Relaxed point defects in ZrY2N3 (P-3m1)

Each is one defect in a periodic cell, named by the atoms that it adds and removes. Nearby atoms may have rearranged, and its site needn't be the most stable one. Unless it was free, the lattice is the bulk crystal's, which may come from another functional.

O in place of one N atom (N26OY18Zr9), relaxed in r2SCAN:
54
Lattice="10.0983 0 0 -5.0491 8.7453 0 5.0491 2.9151 8.3217" pbc="T T T"
Zr -1.68 2.915 0
Zr 1.68 2.915 0
Zr 5.049 2.915 0
Zr -3.364 5.833 0
Zr 0 5.83 0.003
Zr 3.364 5.833 0
Zr -1.685 8.742 0
Zr 1.685 8.742 0
N 0 1.937 1.272
N 3.36 1.94 1.272
N 6.739 1.94 1.272
N -1.683 4.859 1.262
N 1.683 4.859 1.262
N 5.049 4.866 1.272
N -3.371 7.777 1.272
N 0 7.774 1.262
N 3.371 7.777 1.272
Y 1.706 0.985 2.721
Y 5.049 0.972 2.747
Y 8.392 0.985 2.721
Y 0 3.888 2.748
Y 3.367 3.887 2.747
Y 6.732 3.887 2.747
Y -1.682 6.801 2.748
Y 1.682 6.801 2.748
Y 5.049 6.776 2.721
N 5.049 2.915 4.159
N 8.425 2.898 4.161
N 11.772 2.898 4.161
N 3.376 5.847 4.161
N 6.723 5.847 4.161
N 10.098 5.83 4.163
N 1.702 8.745 4.161
O 5.049 8.745 4.161
N 8.396 8.745 4.161
Y 10.098 1.97 5.601
Y 5.049 4.857 5.574
Y 8.416 4.859 5.574
Y 11.781 4.859 5.574
Y 3.343 7.76 5.601
Y 6.755 7.76 5.601
Y 10.098 7.773 5.574
Y 1.682 10.689 5.574
Y 8.416 10.689 5.574
N 10.098 3.879 7.049
N 5.049 6.808 7.05
N 8.409 6.806 7.049
N 11.788 6.806 7.049
N 3.371 9.714 7.05
N 6.727 9.714 7.05
N 6.732 3.887 7.06
N 13.464 3.887 7.06
N 10.098 9.717 7.06
Zr 5.049 2.915 8.318
